Relaxed structures: P4/nmm LaOCl(001) on F-43m InP(100)

2 cells of LaOCl(001) on 2 of InP(100), with [1-10] along [001]; the film is strained by +1.5% and +1.5% in the plane and −1.5% along its normal. The learned potential PET-MAD placed the film on the substrate, for up to three pairs of terminations. DFT then relaxed up to 6 Å on each side of the interface, with the rest of the substrate held and the rest of the film rigid, and the same atoms of each slab alone.

The interface (12 Cl, 16 In, 12 La, 12 O and 16 P atoms), relaxed in r2SCAN+rVV10:
68
Lattice="4.162 4.162 0 -4.162 4.162 0 0 0 56" pbc="T T F"
In -0.001 0.005 7.073
P 0.001 2.387 7.28
P 0.001 5.946 7.278
In -2.08 6.242 8.833
In 2.078 6.242 8.834
P -2.088 4.161 10.321
P 2.088 4.16 10.322
In 0 0 11.785
In 0 4.162 11.785
P 0 2.081 13.257
P 0 6.243 13.257
In -2.081 2.081 14.728
In 2.081 2.081 14.728
P -2.081 4.162 16.2
P 2.081 4.162 16.2
In 0 0 17.671
In 0 4.162 17.671
P 0 2.081 19.142
P 0 6.243 19.142
In -2.081 2.081 20.614
In 2.081 2.081 20.614
P -2.081 4.162 22.085
P 2.081 4.162 22.085
In 0 0 23.557
In 0 4.162 23.557
P 0.002 2.094 25.026
P 0.002 6.23 25.026
In -2.079 2.081 26.512
In -2.079 6.243 26.512
P -2.387 4.162 28.043
P 2.394 4.162 28.041
In 0.004 4.161 28.285
Cl 0.008 2.179 30.292
Cl 0.007 6.145 30.293
La -2.08 4.162 31.576
La 2.098 4.162 31.576
O -4.152 4.162 32.736
O -2.071 2.081 32.764
O 0.01 4.162 32.787
O -2.071 6.243 32.764
La 0.011 2.088 33.946
La 0.011 6.236 33.945
Cl -2.071 4.162 35.263
Cl 2.091 4.162 35.263
Cl 0.01 2.082 37.048
Cl 0.01 6.244 37.048
La -2.071 4.163 38.365
La 2.091 4.163 38.365
O -2.071 2.081 39.549
O -4.152 4.163 39.546
O 0.01 4.163 39.546
O -2.071 6.243 39.549
La 0.01 2.082 40.73
La 0.01 6.244 40.73
Cl -2.071 4.162 42.047
Cl 2.091 4.162 42.047
Cl 0.01 2.082 43.833
Cl 0.01 6.244 43.833
La -2.069 4.163 45.172
La 2.093 4.163 45.172
O -2.066 2.082 46.348
O -4.147 4.163 46.347
O 0.015 4.163 46.347
O -2.066 6.244 46.348
La 0.011 2.081 47.53
La 0.011 6.244 47.53
Cl -2.071 4.164 48.925
Cl 2.091 4.164 48.925

The strained slab of P4/nmm LaOCl(001) alone (12 Cl, 12 La and 12 O atoms), relaxed in r2SCAN+rVV10:
36
Lattice="4.162 4.162 0 -4.162 4.162 0 0 0 32" pbc="T T F"
Cl 0.012 2.084 6.649
Cl 0.013 6.242 6.649
La -2.068 4.162 8.028
La 2.091 4.162 8.028
O -2.069 2.082 9.211
O -4.149 4.162 9.211
O 0.012 4.162 9.211
O -2.069 6.244 9.211
La 0.012 2.081 10.394
La 0.012 6.245 10.394
Cl -2.07 4.162 11.716
Cl 2.092 4.162 11.716
Cl 0.011 2.083 13.501
Cl 0.011 6.245 13.501
La -2.07 4.163 14.818
La 2.092 4.163 14.818
O -2.07 2.082 16.002
O -4.151 4.163 15.999
O 0.011 4.163 15.999
O -2.07 6.244 16.002
La 0.011 2.082 17.183
La 0.011 6.244 17.183
Cl -2.07 4.162 18.5
Cl 2.092 4.162 18.5
Cl 0.011 2.083 20.285
Cl 0.011 6.245 20.285
La -2.068 4.163 21.625
La 2.094 4.163 21.625
O -2.065 2.083 22.801
O -4.146 4.163 22.8
O 0.016 4.163 22.8
O -2.065 6.245 22.801
La 0.012 2.082 23.983
La 0.012 6.244 23.983
Cl -2.07 4.165 25.378
Cl 2.092 4.165 25.378

The interface (12 Cl, 16 In, 12 La, 12 O and 16 P atoms), relaxed in r2SCAN+rVV10:
68
Lattice="4.162 4.162 0 -4.162 4.162 0 0 0 57.6" pbc="T T F"
P 0.004 6.188 6.556
In -1.606 6.25 8.379
In 1.603 6.253 8.389
P -2.086 4.17 9.79
P 2.081 4.167 9.787
In -0.003 0.025 11.286
In -0.002 4.137 11.281
P 0 2.081 12.75
P 0 6.243 12.75
In -2.081 2.081 14.221
In 2.081 2.081 14.221
P -2.081 4.162 15.693
P 2.081 4.162 15.693
In 0 0 17.164
In 0 4.162 17.164
P 0 2.081 18.636
P 0 6.243 18.636
In -2.081 2.081 20.107
In 2.081 2.081 20.107
P -2.081 4.162 21.579
P 2.081 4.162 21.579
In 0 0 23.05
In 0 4.162 23.05
P 0 2.081 24.522
P 0 6.243 24.522
In -2.076 6.243 25.957
In 2.067 6.243 26.04
P 2.21 4.107 27.482
P -1.952 4.217 27.481
In 0.177 0.404 28.93
In 0.177 3.757 28.93
P -0.876 2.081 30.362
Cl 1.827 4.062 32.27
Cl -2.334 4.266 32.27
La -0.225 2.083 33.605
La -0.242 6.245 33.67
O 1.856 2.083 34.841
O -0.23 4.169 34.821
O 3.932 4.16 34.821
O 1.846 6.246 34.802
La -2.311 4.161 36.002
La 1.852 4.168 36.002
Cl -0.227 2.083 37.323
Cl -0.227 6.246 37.323
Cl -2.308 4.166 39.108
Cl 1.854 4.166 39.108
La -0.227 2.084 40.425
La -0.227 6.246 40.425
O 1.854 2.084 41.606
O -0.227 4.165 41.609
O 3.935 4.165 41.609
O 1.854 6.246 41.606
La -2.308 4.165 42.79
La 1.854 4.165 42.79
Cl -0.227 2.083 44.107
Cl -0.227 6.246 44.107
Cl -2.308 4.166 45.892
Cl 1.854 4.166 45.892
La -0.225 2.084 47.232
La -0.225 6.247 47.232
O 1.859 2.084 48.407
O -0.222 4.165 48.408
O 3.94 4.165 48.408
O 1.859 6.246 48.407
La -2.307 4.165 49.59
La 1.855 4.165 49.59
Cl -0.227 2.086 50.984
Cl -0.227 6.248 50.984
